Relaxed point defects in CaKBi2O6 (Pmc21)

Each is one defect in a periodic cell, named by the atoms that it adds and removes. Nearby atoms may have rearranged, and its site needn't be the most stable one. Unless it was free, the lattice is the bulk crystal's, which may come from another functional.

One O vacancy (Bi16Ca8K8O47), relaxed in PBEsol:
79
Lattice="0 11.5985 0 8.4097 5.7993 -5.9329 -16.8194 -23.197 0" pbc="T T T"
O -4.075 -9.827 -5.9
Ca -8.401 -13.023 -5.73
Ca -8.396 -7.231 -5.682
Ca -0.03 -1.502 -5.694
Ca -0.026 4.33 -5.725
O -6.257 -6.222 -5.046
O -2.171 -0.437 -4.994
O 2.194 5.347 -4.981
O 6.244 11.225 -4.986
O -6.214 -12.042 -4.917
O -2.174 -6.242 -4.925
O 2.172 -0.463 -4.944
O 6.181 5.418 -4.905
O -10.02 -14.665 -4.297
O -9.887 -8.929 -4.32
O -6.902 -3.232 -4.264
O -1.397 2.626 -4.347
O 1.539 2.632 -4.288
O 1.519 8.388 -4.254
O -6.911 -8.869 -4.191
O -1.509 -3.111 -4.244
O -8.418 -12.448 -3.365
O 0.04 4.949 -3.368
O -8.444 -6.509 -3.301
O -0.011 -0.824 -3.348
K 4.14 7.244 -3.276
K 4.242 13.015 -3.26
K -4.221 -4.443 -3.199
K -4.222 1.474 -3.188
Bi -10.494 -12.988 -3.087
Bi -10.469 -7.181 -3.073
Bi -6.352 -1.437 -3.083
Bi -2.074 -1.434 -3.08
O 4.207 4.017 -3.052
Bi -2.017 4.379 -3.066
Bi 2.095 4.377 -3.076
Bi 2.045 10.184 -3.079
Bi -6.371 -7.208 -3.032
O -4.215 -1.823 -3.016
O 4.188 9.872 -3.044
O -4.054 -7.489 -2.922
Ca -8.616 -4.185 -2.793
Ca -8.412 -10.096 -2.712
Ca 0.01 1.497 -2.716
Ca 0.036 7.29 -2.706
O 2.185 12.032 -2.05
O -10.622 -11.251 -1.978
O -10.703 -5.359 -2.004
O -2.23 0.335 -2.008
O -6.227 0.367 -1.998
O 2.204 6.124 -1.957
O -2.085 6.248 -2.031
O -6.944 -2.634 -1.466
O -9.947 -14.234 -1.378
O -9.97 -8.384 -1.427
O -1.419 3.206 -1.418
O 1.542 3.169 -1.375
O 1.532 9.019 -1.414
O -7.016 -8.522 -1.266
O -1.494 -2.595 -1.334
O -8.41 -4.966 -0.479
O -0.003 0.907 -0.368
K -12.596 -13.001 -0.301
O -8.417 -10.775 -0.336
K -12.629 -7.218 -0.31
K -4.179 -1.41 -0.305
O 0.008 6.725 -0.329
K -4.173 4.341 -0.208
Bi -14.689 -15.924 -0.053
Bi -14.774 -10.191 -0.107
Bi -10.522 -10.16 -0.068
Bi -10.449 -4.38 -0.09
O -4.077 -4.094 -0.129
Bi -6.402 1.419 -0.093
Bi -2.13 1.456 -0.127
O -4.34 1.722 -0.082
Bi -2.024 7.265 -0.114
O -12.722 -9.859 -0.01
Bi -6.339 -4.328 -0.036
